Relaxed structures from a DFT study of these cases:
- an O vacancy with added 2 F near the interface of amorphous Al2O3 on amorphous InGaZn4O7
- an O vacancy near the interface of amorphous Al2O3 on amorphous InGaZn4O7

They can include metastable forms and reference structures, such as a clean host or a free molecule. Learned potentials proposed many of the starting structures, and made any amorphous part.

A periodic cell (Al52F2Ga11In11O154Zn44, charge +2), relaxed in r2SCAN:
274
Lattice="11 0 0 0 11 0 0 0 25.5228" pbc="T T T"
O 2.186 0.314 0.034
Al 3.626 1.348 0.052
Zn 3.575 4.377 0.057
Zn 0.554 1.327 0.174
O 5.522 3.898 0.18
O 8.568 7.762 0.187
Zn 2.321 6.911 0.293
Al 10.687 4.585 0.359
Zn 10.536 7.903 0.429
Zn 5.097 8.643 0.385
Ga 6.654 0.51 0.507
O 7.008 9.738 0.592
In 7.563 5.835 0.66
O 3.212 8.817 0.782
Zn 8.617 2.331 1.402
O 3 5.597 1.454
O 6.015 7.216 1.465
O 3.959 1.879 1.713
O 10.421 1.567 1.823
O 6.878 1.383 2.113
O 7.75 4.005 2.061
O 0.847 7.615 2.11
In 7.753 8.474 2.125
O 10.842 4.484 2.158
In 5.7 3.205 2.269
Zn 4.469 6.507 2.394
Zn 1.348 5.726 2.561
O 8.689 6.627 2.597
Zn 2.351 8.875 2.582
Zn 10.701 10.903 2.751
Ga 3.038 0.961 3.033
O 9.543 9.373 2.986
O 1.669 10.668 3.043
Zn 0.311 2.783 3.163
O 4.844 4.858 3.357
Zn 10.463 7.662 3.515
In 8.913 4.825 3.636
O 3.789 7.918 3.62
O 6.969 9.664 3.654
O 4.395 0 3.833
Zn 6.329 0.644 3.84
O 2.142 2.42 3.815
O 5.542 2.48 4.383
Zn 5.261 8.989 4.35
O 1.929 5.497 4.455
Ga 8.677 10.033 4.615
O 10.155 3.361 4.715
In 3.369 3.867 4.681
O 10.306 0.189 4.787
Zn 5.703 5.753 4.865
O 0.919 8.383 4.873
O 9.916 6.333 5.045
Zn 2.607 7.333 5.078
Zn 1.079 10.333 5.071
O 7.537 5.026 5.292
O 7.717 0.485 5.375
O 6.354 7.422 5.483
Zn 4.287 0.54 5.7
In 0.339 4.839 5.723
Zn 9.426 1.584 5.91
Ga 8.118 6.872 5.9
O 8.887 8.684 5.857
O 4.628 4.632 6.121
O 5.144 9.804 6.134
O 2.442 0.181 6.186
In 6.434 3.253 6.163
O 1.766 3.516 6.58
In 10.737 7.973 6.596
O 3.31 7.792 6.84
Zn 1.469 1.596 6.939
Zn 6.676 10.846 6.914
O 5.383 1.461 7.05
Zn 5.371 8.225 7.14
O 8.182 2.468 7.163
O 0.559 6.169 7.398
Zn 2.743 9.608 7.483
O 10.669 1.458 7.57
O 0.767 9.432 7.591
O 8.744 6.869 7.723
Zn 4.673 5.118 8.045
O 6.27 4.046 8.202
Zn 2.318 6.794 8.168
O 5.718 6.795 8.295
Ga 1.898 3.763 8.436
O 6.708 9.593 8.409
Zn 4.213 1.196 8.584
Zn 9.712 2.867 8.56
Zn 0.028 10.844 8.651
Zn 6.994 2.352 8.794
O 2.504 2.062 8.859
Zn 7.286 5.619 8.858
Zn 10.227 5.72 8.906
O 2.985 5.092 8.965
O 3.87 10.284 8.954
In 8.358 8.497 9.091
O 0.331 3.97 9.363
O 8.755 4.484 9.367
O 9.478 10.138 9.675
O 2.389 7.694 9.831
O 5.684 1.423 9.926
O 8.56 2.036 10.068
Zn 5.671 10.259 10.089
O 10.421 7.124 10.235
Zn 5.53 7.41 10.163
O 1.14 10.931 10.277
F 5.033 5.551 10.403
O 7.507 7.09 10.38
In 2.832 9.562 10.708
Ga 8.54 0.365 10.816
In 2.146 1.655 10.98
Ga 1.078 7.229 11.01
Ga 8.437 3.647 11.136
Zn 3.348 5.021 11.118
Zn 0.398 4.373 11.341
O 4.763 8.722 11.258
O 7.143 10.362 11.346
Ga 5.404 2.486 11.406
Zn 10.757 9.937 11.408
O 3.679 3.139 11.476
O 6.638 3.87 11.454
Zn 8.964 6.942 11.71
O 3.505 0.255 11.801
O 9.61 4.925 11.843
O 1.724 5.742 11.997
O 1.186 8.771 12.014
O 0.707 2.641 12.123
O 9.757 0.385 12.18
O 9.428 8.656 12.613
F 4.868 5.955 12.815
O 8.474 2.598 12.899
Zn 6.639 5.182 12.898
Zn 7.777 9.616 13.03
O 5.632 1.602 13.117
Ga 10.198 1.948 13.123
Zn 4.784 7.939 13.057
Al 4.126 0.525 13.406
O 8.075 6.263 13.612
Zn 0.043 8.564 13.692
Zn 9.739 5.285 13.796
O 3.012 7.567 13.866
Al 2.058 6.075 14.042
Ga 7.133 2.318 14.136
Zn 1.567 2.705 14.142
Zn 4.335 3.261 14.103
O 6.422 8.383 14.097
O 3.186 1.669 14.248
O 2.725 4.414 14.233
O 0.261 6.659 14.219
O 4.262 9.979 14.334
O 0.234 1.222 14.394
O 10.565 3.713 14.396
O 6.236 3.979 14.409
O 7.236 10.72 14.594
O 1.256 9.623 14.828
Al 7.606 7.333 14.982
Al 2.876 8.929 14.962
Al 5.832 9.807 15.269
Al 0.382 10.988 15.555
O 7.852 1.899 15.799
O 9.096 7.803 15.84
Al 8.163 0.191 16.006
O 4.353 5.663 16.028
O 1.852 6.018 15.991
O 9.731 10.402 15.953
Al 10.776 3.762 16.124
Al 5.925 4.766 16.083
Al 0.208 6.718 16.058
O 4.564 3.231 16.174
Al 2.958 4.418 16.155
O 6.769 6.399 16.184
O 1.504 3.241 16.273
O 5.348 0.165 16.561
O 10.146 5.412 16.596
O 3.21 8.415 16.601
O 6.442 8.923 16.692
O 7.428 4.184 17.013
Al 9.751 8.955 16.986
O 0.902 0.538 17.067
Al 4.844 1.779 17.132
O 0.36 8.197 17.071
O 9.867 2.88 17.277
Al 3.517 6.497 17.411
Al 1.627 1.994 17.558
Al 7.976 2.541 17.55
Al 8.624 5.346 17.589
O 7.757 0.034 17.745
Al 6.434 7.456 17.782
Al 1.942 8.655 17.848
O 3.057 4.728 17.941
O 3.292 1.524 17.954
Al 6.108 10.252 17.995
O 6.176 2.353 18.206
O 5.042 6.534 18.425
O 7.811 6.605 18.537
O 2.438 7.197 18.637
O 9.493 9.437 18.676
O 2.226 10.049 18.842
O 1.111 2.936 18.952
O 8.79 1.916 19.125
Al 10.215 3.072 19.139
O 9.206 4.587 19.141
O 5.964 8.81 19.062
O 5.114 0.144 19.335
Al 8.956 0.151 19.262
Al 3.349 0.342 19.274
Al 2.522 4.185 19.52
Al 5.764 3.102 19.734
O 3.962 3.107 20.114
O 6.472 4.701 20.063
O 1.138 5.298 20.078
Al 5.199 5.933 20.084
O 0.735 8.412 20.148
Al 10.007 8.512 20.077
Al 8.183 5.631 20.174
O 10.686 0.261 20.272
Al 2.023 6.963 20.344
Al 1.189 10.147 20.435
O 9.318 7.012 20.476
O 3.576 5.577 20.642
Al 5.042 8.646 20.574
O 7.765 10.796 20.567
O 2.459 0.423 20.804
Al 6.122 0.348 20.886
O 10.544 3.032 20.971
O 3.309 8.343 20.981
O 5.93 2.076 21.162
O 5.86 7.161 21.192
Al 0.571 4.375 21.44
Al 10.754 1.429 21.691
O 9.539 9.195 21.663
O 5.3 9.985 21.669
Al 4.283 2.633 21.86
O 8.377 5.556 22.045
O 2.188 3.774 22.06
O 1.833 6.641 22.15
Al 9.028 7.305 22.206
Al 8.412 10.484 22.242
O 0.962 10.07 22.371
O 9.239 1.129 22.533
Al 3.292 5.342 22.52
Al 2.363 0.322 22.594
O 3.976 1.151 22.782
O 4.721 4.091 22.825
Al 2.971 8.082 22.753
O 6.839 0.326 23
O 1.077 1.613 22.963
O 10.793 4.823 22.984
O 7.632 7.951 23.014
Al 5.975 7.23 23.09
O 4.21 6.842 23.17
O 10.431 7.498 23.3
O 7.556 3.389 23.41
Al 8.962 4.584 23.355
Al 10.62 9.318 23.385
Al 5.074 10.569 23.397
O 3.262 9.855 23.507
Al 7.902 1.668 23.55
Al 0.81 6.361 23.664
Al 1.651 3.268 23.785
O 8.969 9.954 23.913
Al 6.046 4.227 24.009
O 2.295 5.104 24.113
O 5.76 8.875 24.109
O 6.531 5.894 24.227
O 1.929 7.878 24.227
Al 7.705 8.896 24.564
O 3.027 2.733 24.766
Al 2.124 9.572 25.025
O 5.054 0.414 25.099
O 0.403 3.167 25.122
O 9.078 4.74 25.142
O 0.3 9.556 25.104
O 8.027 1.482 25.277
O 0.361 6.148 25.447

A periodic cell (Al52F2Ga11In11O154Zn44), relaxed in r2SCAN:
274
Lattice="11 0 0 0 11 0 0 0 25.5228" pbc="T T T"
Al 3.622 1.358 0.051
Zn 3.568 4.404 0.052
Zn 0.553 1.334 0.208
O 5.524 3.907 0.182
O 8.548 7.746 0.18
Al 10.677 4.58 0.36
Zn 2.233 6.976 0.396
Zn 10.504 7.901 0.43
Zn 5.081 8.637 0.396
Ga 6.645 0.504 0.526
O 7 9.733 0.599
In 7.549 5.809 0.673
O 3.203 8.847 0.805
Zn 8.619 2.317 1.432
O 2.986 5.601 1.448
O 6.009 7.195 1.445
O 3.957 1.877 1.708
O 10.421 1.561 1.839
O 6.875 1.375 2.132
O 7.755 3.989 2.082
O 0.875 7.593 2.074
In 7.742 8.448 2.133
O 10.846 4.471 2.152
In 5.69 3.192 2.289
Zn 4.456 6.511 2.391
Zn 1.355 5.692 2.595
O 8.71 6.606 2.58
Zn 2.346 8.891 2.647
Zn 10.717 10.89 2.792
O 9.536 9.359 2.957
O 1.672 10.687 3.022
Ga 3.053 0.951 3.053
Zn 0.339 2.771 3.177
O 4.864 4.864 3.328
Zn 10.475 7.664 3.494
In 8.965 4.816 3.645
O 3.799 7.906 3.623
O 6.955 9.583 3.67
Zn 6.332 0.611 3.847
O 2.167 2.436 3.801
O 4.418 10.975 3.8
O 5.462 2.485 4.42
Zn 5.232 8.998 4.428
O 1.949 5.468 4.457
Ga 8.657 10.013 4.614
O 10.217 3.37 4.724
In 3.411 3.845 4.707
O 10.286 0.161 4.779
Zn 5.756 5.769 4.804
O 0.95 8.383 4.779
O 9.965 6.308 5.049
Zn 2.617 7.296 5.081
Zn 1.044 10.333 5.199
O 7.571 5.017 5.263
O 7.675 0.441 5.367
O 6.372 7.395 5.562
Zn 4.344 0.623 5.665
In 0.4 4.818 5.79
O 8.925 8.652 5.834
Zn 9.437 1.583 5.895
Ga 8.144 6.852 5.913
O 2.491 0.276 6.11
O 4.681 4.689 6.076
In 6.462 3.259 6.184
O 5.029 9.794 6.206
In 10.794 7.966 6.534
O 1.898 3.592 6.657
O 3.296 7.739 6.826
Zn 6.632 10.818 6.913
Zn 1.536 1.658 6.969
O 5.421 1.48 7.081
O 8.218 2.499 7.136
Zn 5.372 8.152 7.199
Zn 2.941 9.66 7.329
O 0.605 6.226 7.402
O 0.845 9.522 7.36
O 10.712 1.466 7.527
O 8.729 6.86 7.732
Zn 4.703 5.162 7.939
O 6.255 4.065 8.206
Zn 2.361 6.813 8.213
O 6.729 9.621 8.424
Zn 9.747 2.91 8.473
O 5.623 6.791 8.542
Zn 0.003 10.803 8.512
Zn 4.244 1.228 8.61
Ga 2.018 3.777 8.586
O 2.487 1.979 8.804
Zn 7.033 2.401 8.799
Zn 7.301 5.615 8.893
Zn 10.264 5.762 8.911
O 3.894 10.311 8.947
O 3.155 5.149 9.056
In 8.337 8.494 9.071
O 0.322 4.032 9.234
O 8.811 4.503 9.336
O 9.482 10.132 9.605
O 2.436 7.666 9.895
O 5.695 1.507 9.977
O 8.631 2.049 10.054
Zn 5.693 10.328 10.061
O 10.464 7.19 10.23
O 1.071 10.78 10.165
Zn 5.599 7.5 10.302
O 7.537 7.117 10.427
F 2.285 3.541 10.722
In 2.839 9.585 10.663
Ga 8.562 0.364 10.756
In 1.858 1.508 10.918
Ga 8.575 3.699 11.076
Ga 1.101 7.247 11.069
Zn 3.443 5.127 11.183
O 6.793 4.012 11.297
Zn 0.465 4.348 11.343
O 4.763 8.873 11.281
Zn 10.685 9.812 11.334
O 7.176 10.36 11.313
Ga 5.594 2.57 11.471
Zn 9.002 6.946 11.715
O 3.406 0.384 11.755
O 9.701 4.976 11.846
F 5.094 6.267 12.002
O 1.215 8.804 12.047
O 0.51 2.548 12.118
O 4.307 3.67 12.065
O 1.74 5.807 12.087
O 9.712 0.288 12.184
O 9.434 8.629 12.64
Zn 6.644 5.186 12.829
O 8.445 2.617 12.909
Zn 7.828 9.674 13.018
O 5.703 1.538 13.127
Ga 10.1 1.843 13.128
Zn 4.774 8.077 13.057
Al 4.1 0.604 13.359
O 8.063 6.269 13.616
Zn 0.048 8.605 13.702
Zn 9.74 5.316 13.806
O 3.076 7.568 13.894
Zn 4.267 3.352 13.993
Zn 1.488 2.735 14.141
Al 2.035 6.118 14.053
O 6.401 8.388 14.101
O 3.132 1.715 14.211
Ga 7.109 2.368 14.165
O 2.639 4.462 14.289
O 0.271 6.715 14.285
O 4.255 10.031 14.287
O 10.588 3.79 14.44
O 6.269 4.06 14.383
O 0.134 1.262 14.466
O 7.271 10.686 14.622
O 1.26 9.666 14.827
Al 7.599 7.345 14.976
Al 2.88 8.973 14.951
Al 5.821 9.829 15.254
Al 0.379 0.011 15.588
O 7.819 1.904 15.822
O 9.055 7.849 15.866
Al 8.16 0.199 16.029
O 4.357 5.68 16.012
O 9.735 10.432 16.004
O 4.579 3.237 16.116
Al 5.92 4.791 16.058
O 1.887 6.086 16.069
Al 0.238 6.741 16.11
Al 10.775 3.806 16.156
Al 2.977 4.415 16.157
O 6.806 6.408 16.211
O 1.496 3.265 16.305
O 5.338 0.188 16.549
O 3.211 8.499 16.596
O 10.149 5.458 16.653
O 6.362 8.928 16.695
O 7.411 4.196 17.014
Al 9.741 8.974 17.006
O 0.934 0.538 17.089
Al 4.838 1.806 17.102
O 0.356 8.237 17.094
O 9.854 2.903 17.285
Al 3.485 6.476 17.399
Al 1.624 2.009 17.565
Al 7.964 2.571 17.555
Al 8.581 5.39 17.58
O 7.734 0.01 17.761
Al 6.41 7.467 17.78
Al 1.958 8.693 17.841
O 3.298 1.551 17.959
O 3.082 4.711 17.952
Al 6.073 10.254 17.985
O 6.16 2.361 18.207
O 5.017 6.558 18.425
O 7.777 6.622 18.574
O 2.434 7.224 18.634
O 9.486 9.441 18.701
O 2.232 10.058 18.877
O 1.096 2.936 18.97
O 8.778 1.913 19.12
Al 10.195 3.086 19.137
O 9.171 4.594 19.138
O 5.965 8.826 19.078
O 5.098 0.148 19.339
Al 8.937 0.149 19.265
Al 3.338 0.371 19.281
Al 2.511 4.188 19.512
Al 5.739 3.105 19.733
O 3.943 3.1 20.13
O 6.447 4.701 20.068
O 1.13 5.31 20.078
Al 5.184 5.942 20.071
Al 10.01 8.517 20.094
Al 8.166 5.645 20.175
O 0.735 8.422 20.178
O 10.681 0.267 20.288
Al 2.024 6.976 20.342
Al 1.19 10.158 20.448
O 9.328 7.011 20.489
O 3.567 5.582 20.644
Al 5.038 8.651 20.578
O 7.761 10.805 20.585
O 2.455 0.441 20.823
Al 6.111 0.347 20.874
O 10.518 3.044 20.976
O 3.311 8.344 20.997
O 5.918 2.072 21.162
O 5.853 7.161 21.192
Al 0.56 4.382 21.437
Al 10.744 1.441 21.695
O 9.533 9.201 21.677
O 5.301 9.989 21.677
Al 4.274 2.627 21.866
O 8.361 5.561 22.048
O 2.174 3.777 22.056
O 1.83 6.648 22.155
Al 9.027 7.305 22.215
Al 8.405 10.487 22.257
O 0.958 10.078 22.389
Al 3.281 5.34 22.518
Al 2.354 0.328 22.613
O 9.236 1.131 22.551
O 3.971 1.151 22.8
O 4.711 4.086 22.828
Al 2.972 8.074 22.768
O 6.838 0.324 23.024
O 1.069 1.625 22.96
O 10.779 4.828 22.982
O 7.625 7.958 23.011
Al 5.972 7.224 23.088
O 4.21 6.831 23.171
O 10.433 7.501 23.305
O 7.548 3.383 23.409
Al 8.951 4.586 23.355
Al 10.616 9.32 23.395
Al 5.072 10.567 23.406
O 3.263 9.848 23.51
Al 7.898 1.666 23.571
Al 0.819 6.361 23.676
Al 1.645 3.273 23.787
O 8.963 9.951 23.927
Al 6.037 4.225 24.009
O 2.278 5.097 24.104
O 5.751 8.868 24.115
O 6.536 5.888 24.215
O 1.938 7.869 24.248
Al 7.691 8.892 24.572
O 3.027 2.748 24.768
Al 2.122 9.573 25.032
O 5.049 0.415 25.105
O 0.397 3.165 25.122
O 9.066 4.727 25.143
O 0.297 9.545 25.111
O 8.017 1.484 25.297
O 0.335 6.144 25.44
O 2.177 0.33 25.509

A periodic cell (Al52F2Ga11In11O154Zn44), relaxed in HSE06:
274
Lattice="11 0 0 0 11 0 0 0 25.5228" pbc="T T T"
Al 3.619 1.348 0.017
Zn 3.569 4.394 0.036
Zn 0.55 1.345 0.155
O 5.513 3.89 0.161
O 8.557 7.761 0.162
Al 10.687 4.59 0.323
Zn 2.242 6.974 0.345
Zn 10.512 7.907 0.419
Zn 5.088 8.637 0.362
Ga 6.643 0.5 0.5
O 7.004 9.733 0.559
In 7.569 5.829 0.659
O 3.199 8.848 0.756
Zn 8.607 2.31 1.402
O 2.99 5.619 1.413
O 5.999 7.208 1.417
O 3.95 1.861 1.676
O 10.425 1.561 1.796
O 7.751 3.987 2.047
O 6.86 1.376 2.096
O 10.863 4.477 2.103
O 0.86 7.602 2.085
In 7.74 8.452 2.097
In 5.7 3.198 2.258
Zn 4.454 6.521 2.377
O 8.639 6.582 2.53
Zn 1.355 5.697 2.55
Zn 2.352 8.903 2.574
Zn 10.689 10.9 2.75
O 9.533 9.354 2.923
Ga 3.047 0.969 3.029
O 1.666 10.687 3.019
Zn 0.318 2.792 3.14
O 4.827 4.857 3.293
Zn 10.473 7.689 3.519
In 8.903 4.821 3.627
O 3.771 7.929 3.593
O 6.96 9.639 3.581
O 4.386 0.024 3.834
O 2.164 2.444 3.778
Zn 6.302 0.677 3.86
Zn 5.28 8.986 4.342
O 5.545 2.55 4.359
O 1.932 5.465 4.431
Ga 8.63 10.023 4.565
O 10.268 0.166 4.749
O 10.173 3.39 4.659
In 3.404 3.855 4.659
Zn 5.742 5.674 4.808
O 0.883 8.381 4.86
O 9.924 6.311 4.984
Zn 2.567 7.32 5.035
Zn 1.026 10.325 5.083
O 7.675 0.44 5.345
O 7.565 5 5.29
O 6.352 7.371 5.376
Zn 4.231 0.436 5.733
In 0.344 4.826 5.698
O 8.889 8.645 5.757
Zn 9.389 1.532 5.929
Ga 8.097 6.866 5.861
O 4.615 4.651 6.093
O 5.151 9.749 6.139
O 2.377 0.148 6.202
In 6.413 3.221 6.2
O 1.739 3.51 6.589
In 10.699 7.942 6.585
O 3.197 7.746 6.805
Zn 6.638 10.832 6.914
O 5.327 1.454 7.008
Zn 1.466 1.592 6.991
Zn 5.229 8.068 6.996
O 8.166 2.451 7.159
O 0.51 6.135 7.375
Zn 2.703 9.57 7.506
O 10.663 1.421 7.593
O 0.712 9.377 7.598
O 8.753 6.925 7.681
Zn 4.681 5.15 8.03
O 6.229 4.034 8.197
Zn 2.253 6.784 8.181
O 5.72 6.834 8.309
Ga 1.891 3.769 8.438
O 6.839 9.842 8.534
Zn 4.221 1.183 8.582
Zn 9.684 2.838 8.553
Zn 0.018 10.809 8.669
Zn 6.989 2.37 8.819
Zn 7.285 5.615 8.843
O 2.514 2.08 8.865
Zn 10.218 5.703 8.932
O 3.845 10.283 8.944
O 2.986 5.095 8.954
In 8.304 8.528 9.046
O 0.34 3.961 9.381
O 8.753 4.463 9.368
O 9.5 10.085 9.729
O 2.399 7.702 9.832
O 5.662 1.44 9.947
O 8.56 2.024 10.099
Zn 5.548 7.443 10.149
Zn 5.704 10.309 10.136
O 10.483 7.068 10.272
O 1.174 10.93 10.267
O 7.536 7.134 10.371
F 5.028 5.595 10.469
In 2.849 9.575 10.698
Ga 8.552 0.34 10.823
In 2.149 1.648 10.974
Ga 1.126 7.223 11.04
Ga 8.444 3.65 11.133
Zn 3.338 5.001 11.084
O 4.77 8.744 11.263
Ga 5.401 2.489 11.426
Zn 0.39 4.376 11.358
Zn 10.773 9.903 11.387
O 3.674 3.133 11.482
O 6.652 3.855 11.494
O 7.138 10.439 11.453
Zn 8.989 6.97 11.692
O 3.504 0.264 11.818
O 9.601 4.924 11.861
O 1.748 5.729 12.017
O 1.221 8.77 12.023
O 0.715 2.631 12.127
O 9.79 0.367 12.171
O 9.445 8.635 12.661
O 8.507 2.602 12.943
Zn 6.66 5.178 12.929
F 4.921 5.992 12.896
Ga 10.213 1.906 13.097
Zn 4.793 7.966 13.062
Zn 7.815 9.619 13.065
O 5.624 1.629 13.155
Al 4.116 0.546 13.419
O 8.082 6.265 13.654
Zn 0.08 8.572 13.695
Zn 9.76 5.317 13.804
O 3.024 7.591 13.899
Zn 4.339 3.253 14.138
Al 2.099 6.091 14.095
O 6.427 8.394 14.131
Ga 7.152 2.327 14.156
Zn 1.553 2.745 14.153
O 3.163 1.679 14.252
O 2.752 4.433 14.28
O 0.308 6.681 14.27
O 0.193 1.273 14.448
O 10.637 3.792 14.428
O 6.254 3.975 14.444
O 4.271 10.006 14.351
O 7.251 10.72 14.637
O 1.265 9.666 14.838
Al 7.611 7.34 15.004
Al 2.879 8.963 14.974
Al 5.838 9.811 15.281
Al 0.392 0.024 15.578
O 7.852 1.898 15.836
O 9.072 7.841 15.879
Al 8.168 0.194 16.04
O 1.896 6.038 16.05
O 9.746 10.432 15.992
Al 10.807 3.804 16.146
Al 5.936 4.777 16.095
O 4.376 5.665 16.055
Al 0.255 6.724 16.094
O 4.58 3.223 16.201
Al 3.004 4.41 16.195
O 6.817 6.395 16.23
O 1.526 3.265 16.311
O 5.357 0.174 16.584
O 10.161 5.45 16.638
O 3.213 8.461 16.61
O 6.393 8.918 16.715
O 7.429 4.189 17.031
Al 9.769 8.974 16.995
O 0.934 0.55 17.082
O 0.373 8.214 17.083
Al 4.86 1.781 17.16
O 9.88 2.92 17.282
Al 3.512 6.474 17.426
Al 1.64 2.006 17.572
Al 7.994 2.568 17.557
Al 8.606 5.377 17.583
Al 6.432 7.458 17.796
Al 1.959 8.671 17.848
O 7.758 10.996 17.769
O 3.304 1.531 17.981
O 3.09 4.72 17.979
Al 6.103 10.244 18.002
O 6.194 2.351 18.234
O 5.033 6.568 18.45
O 7.797 6.606 18.577
O 2.436 7.208 18.638
O 9.517 9.437 18.691
O 2.231 10.044 18.87
O 1.114 2.936 18.972
O 8.817 1.902 19.101
Al 10.22 3.084 19.129
O 9.19 4.588 19.14
O 5.994 8.82 19.09
O 5.109 0.139 19.343
Al 8.96 0.142 19.258
Al 3.348 0.34 19.283
Al 2.525 4.184 19.53
Al 5.758 3.105 19.745
O 3.964 3.104 20.135
O 6.46 4.701 20.073
O 1.141 5.305 20.077
Al 5.195 5.936 20.086
Al 10.022 8.51 20.085
Al 8.181 5.64 20.169
O 0.746 8.415 20.175
O 10.689 0.26 20.282
Al 2.034 6.965 20.34
Al 1.192 10.151 20.444
O 9.337 7.009 20.482
O 3.578 5.576 20.649
Al 5.054 8.642 20.576
O 7.774 10.81 20.572
O 2.46 0.423 20.814
Al 6.125 0.345 20.879
O 10.531 3.038 20.967
O 3.328 8.332 20.984
O 5.93 2.07 21.167
O 5.862 7.156 21.199
Al 0.565 4.379 21.428
Al 10.754 1.435 21.682
O 9.536 9.197 21.661
O 5.307 9.986 21.664
Al 4.288 2.625 21.864
O 2.179 3.777 22.041
O 8.367 5.563 22.035
O 1.842 6.642 22.141
Al 9.03 7.305 22.201
Al 8.42 10.493 22.238
O 0.955 10.085 22.38
O 9.244 1.135 22.536
Al 3.285 5.336 22.511
Al 2.357 0.326 22.599
Al 2.987 8.066 22.747
O 3.972 1.149 22.787
O 4.716 4.081 22.827
O 1.076 1.625 22.941
O 6.845 0.323 22.992
O 10.78 4.834 22.962
O 7.633 7.947 23.007
Al 5.979 7.219 23.084
O 4.217 6.823 23.169
Al 8.954 4.593 23.343
O 10.438 7.5 23.28
O 7.557 3.387 23.4
Al 10.62 9.313 23.375
Al 5.073 10.56 23.386
Al 7.899 1.667 23.544
O 3.266 9.844 23.481
Al 0.82 6.362 23.649
Al 1.649 3.277 23.764
O 8.97 9.952 23.901
Al 6.045 4.223 24.005
O 2.279 5.097 24.086
O 5.754 8.866 24.084
O 6.542 5.883 24.216
O 1.936 7.875 24.208
Al 7.7 8.896 24.549
O 3.014 2.742 24.755
Al 2.118 9.574 24.987
O 5.049 0.407 25.079
O 0.39 3.174 25.079
O 9.073 4.745 25.122
O 0.299 9.54 25.086
O 8.009 1.477 25.265
O 0.345 6.157 25.415
O 2.172 0.326 25.471
